Relaxed crystal structures

Be2PCl (Cc), relaxed in r2SCAN:
{"group": "Cc", "cell": {"a": 7.507, "b": 7.47, "c": 6.186, "beta": 122.85}, "sites": [["Be", "4a", 0, 0.1103, 0], ["Be", "4a", 0.1518, 0.2939, 0.6399], ["P", "4a", 0.471, 0.3681, 0.8151], ["Cl", "4a", 0.0087, 0.3457, 0.8385]]}
